Relaxed surfaces of GaFe3Rh2 (P-3m1)

Miller indices refer to the conventional cell with roughly a = 4.2 Å, c = 5.1 Å. A slab's termination, or an adsorbate's site, needn't be the most stable one. Unless it was free, the lattice is the bulk crystal's, which may come from another functional.

A (01-12) slab (15 Fe, 5 Ga and 10 Rh atoms, net moment 50.5 μB), relaxed in r2SCAN:
30
Lattice="4.1342 0 0 0 8.8746 0 0 0 22.843" pbc="T T F"
Ga 0 0.01 7.009
Fe 0 2.992 7.194
Fe 2.067 4.473 7.224
Fe 0 5.917 7.211
Rh 2.067 1.463 7.259
Rh 2.067 7.392 7.285
Rh 0 1.388 9.322
Ga 2.067 2.877 9.315
Rh 0 4.383 9.273
Fe 2.067 5.862 9.283
Fe 0 7.328 9.283
Fe 2.067 8.8 9.329
Fe 2.067 1.341 11.421
Fe 0 2.8 11.446
Rh 2.067 4.281 11.442
Ga 0 5.778 11.421
Rh 2.067 7.275 11.401
Fe 0 8.756 11.397
Rh 0 1.293 13.521
Fe 2.067 2.756 13.514
Ga 2.067 8.679 13.528
Fe 0 4.227 13.56
Fe 2.067 5.694 13.56
Rh 0 7.172 13.57
Rh 2.067 1.218 15.584
Rh 2.067 4.164 15.558
Fe 0 5.639 15.632
Fe 2.067 7.083 15.619
Fe 0 8.564 15.649
Ga 0 2.671 15.834

A (01-12) slab with O added as an adsorbate (30 Fe, 10 Ga, 1 O and 20 Rh atoms, net moment 101.4 μB), relaxed in r2SCAN with the first 36 atoms held:
61
Lattice="8.2685 0 0 0 8.8746 0 0 0 22.843" pbc="T T F"
Ga 0 0.01 5.759
Ga 4.134 0.01 5.759
Fe 0 2.992 5.944
Fe 4.134 2.992 5.944
Rh 2.067 1.463 6.009
Rh 6.201 1.463 6.009
Fe 2.067 4.473 5.974
Fe 6.201 4.473 5.974
Fe 0 5.917 5.961
Fe 4.134 5.917 5.961
Rh 2.067 7.392 6.035
Rh 6.201 7.392 6.035
Rh 0 4.383 8.023
Rh 4.134 4.383 8.023
Fe 2.067 5.862 8.033
Fe 6.201 5.862 8.033
Fe 0 7.328 8.033
Fe 4.134 7.328 8.033
Rh 0 1.388 8.072
Rh 4.134 1.388 8.072
Ga 2.067 2.877 8.065
Ga 6.201 2.877 8.065
Fe 2.067 8.8 8.079
Fe 6.201 8.8 8.079
Fe 0 8.756 10.147
Fe 4.134 8.756 10.147
Fe 2.067 1.341 10.171
Fe 6.201 1.341 10.171
Fe 0 2.8 10.196
Fe 4.134 2.8 10.196
Rh 2.067 4.281 10.192
Rh 6.201 4.281 10.192
Ga 0 5.778 10.171
Ga 4.134 5.778 10.171
Rh 2.067 7.275 10.151
Rh 6.201 7.275 10.151
Fe 2.076 2.751 12.249
Fe 6.192 2.751 12.249
Rh 0 1.297 12.259
Rh 4.134 1.286 12.27
Fe 0 4.212 12.286
Fe 4.134 4.231 12.31
Fe 2.053 5.691 12.316
Fe 6.215 5.691 12.316
Rh 0 7.174 12.294
Ga 2.066 8.669 12.288
Ga 6.203 8.669 12.288
Rh 4.134 7.157 12.354
Rh 2.088 1.229 14.324
Rh 6.181 1.229 14.324
Rh 2.105 4.14 14.295
Rh 6.163 4.14 14.295
Fe 0 5.492 14.388
Fe 4.134 5.66 14.404
Fe 4.134 8.543 14.408
Fe 0 8.701 14.393
Ga 0 2.68 14.55
Fe 1.987 7.082 14.456
Fe 6.282 7.082 14.456
Ga 4.134 2.66 14.613
O 0 7.121 15.383

A (01-12) slab with O added as an adsorbate (30 Fe, 10 Ga, 1 O and 20 Rh atoms, net moment 101.4 μB), relaxed in r2SCAN with the first 36 atoms held:
61
Lattice="8.2685 0 0 0 8.8746 0 0 0 22.843" pbc="T T F"
Ga 0 0.01 5.759
Ga 4.134 0.01 5.759
Fe 0 2.992 5.944
Fe 4.134 2.992 5.944
Rh 2.067 1.463 6.009
Rh 6.201 1.463 6.009
Fe 2.067 4.473 5.974
Fe 6.201 4.473 5.974
Fe 0 5.917 5.961
Fe 4.134 5.917 5.961
Rh 2.067 7.392 6.035
Rh 6.201 7.392 6.035
Rh 0 4.383 8.023
Rh 4.134 4.383 8.023
Fe 2.067 5.862 8.033
Fe 6.201 5.862 8.033
Fe 0 7.328 8.033
Fe 4.134 7.328 8.033
Rh 0 1.388 8.072
Rh 4.134 1.388 8.072
Ga 2.067 2.877 8.065
Ga 6.201 2.877 8.065
Fe 2.067 8.8 8.079
Fe 6.201 8.8 8.079
Fe 0 8.756 10.147
Fe 4.134 8.756 10.147
Fe 2.067 1.341 10.171
Fe 6.201 1.341 10.171
Fe 0 2.8 10.196
Fe 4.134 2.8 10.196
Rh 2.067 4.281 10.192
Rh 6.201 4.281 10.192
Ga 0 5.778 10.171
Ga 4.134 5.778 10.171
Rh 2.067 7.275 10.151
Rh 6.201 7.275 10.151
Rh 0.012 1.288 12.273
Rh 4.15 1.295 12.265
Fe 2.08 2.752 12.252
Fe 6.214 2.756 12.258
Fe 0.008 4.227 12.309
Fe 4.151 4.228 12.303
Fe 2.07 5.686 12.297
Fe 6.218 5.698 12.307
Rh 0.016 7.174 12.316
Rh 4.125 7.168 12.341
Ga 2.075 8.676 12.279
Ga 6.215 8.681 12.278
Rh 2.122 1.238 14.311
Rh 6.238 1.231 14.332
Rh 2.127 4.154 14.279
Rh 6.239 4.161 14.301
Fe 0.034 5.588 14.44
Fe 4.187 5.635 14.38
Fe 2.129 7.109 14.445
Fe 6.22 7.082 14.352
Fe 4.192 8.578 14.4
Fe 0.035 8.641 14.453
Ga 0.045 2.68 14.57
Ga 4.18 2.677 14.589
O 0.52 7.139 15.488

A (01-12) slab (30 Fe, 10 Ga and 20 Rh atoms, net moment 101.6 μB), relaxed in r2SCAN with the first 36 atoms held:
60
Lattice="8.2685 0 0 0 8.8746 0 0 0 22.843" pbc="T T F"
Ga 0 0.01 5.759
Ga 4.134 0.01 5.759
Fe 0 2.992 5.944
Fe 4.134 2.992 5.944
Rh 2.067 1.463 6.009
Rh 6.201 1.463 6.009
Fe 2.067 4.473 5.974
Fe 6.201 4.473 5.974
Fe 0 5.917 5.961
Fe 4.134 5.917 5.961
Rh 2.067 7.392 6.035
Rh 6.201 7.392 6.035
Rh 0 4.383 8.023
Rh 4.134 4.383 8.023
Fe 2.067 5.862 8.033
Fe 6.201 5.862 8.033
Fe 0 7.328 8.033
Fe 4.134 7.328 8.033
Rh 0 1.388 8.072
Rh 4.134 1.388 8.072
Ga 2.067 2.877 8.065
Ga 6.201 2.877 8.065
Fe 2.067 8.8 8.079
Fe 6.201 8.8 8.079
Fe 0 8.756 10.147
Fe 4.134 8.756 10.147
Fe 2.067 1.341 10.171
Fe 6.201 1.341 10.171
Fe 0 2.8 10.196
Fe 4.134 2.8 10.196
Rh 2.067 4.281 10.192
Rh 6.201 4.281 10.192
Ga 0 5.778 10.171
Ga 4.134 5.778 10.171
Rh 2.067 7.275 10.151
Rh 6.201 7.275 10.151
Rh 0.004 1.296 12.268
Rh 4.139 1.296 12.269
Fe 2.071 2.757 12.26
Fe 6.205 2.758 12.261
Fe 0.005 4.228 12.308
Fe 4.138 4.228 12.308
Fe 2.071 5.694 12.308
Fe 6.206 5.694 12.307
Rh 0.005 7.171 12.324
Rh 4.138 7.17 12.324
Ga 2.071 8.678 12.281
Ga 6.205 8.68 12.282
Rh 2.076 1.218 14.332
Rh 6.209 1.225 14.336
Rh 2.076 4.164 14.306
Rh 6.21 4.165 14.307
Fe 0.009 5.635 14.383
Fe 4.143 5.635 14.381
Fe 2.075 7.082 14.388
Fe 6.213 7.086 14.378
Fe 0.008 8.571 14.402
Fe 4.145 8.569 14.401
Ga 0.01 2.673 14.587
Ga 4.141 2.673 14.586
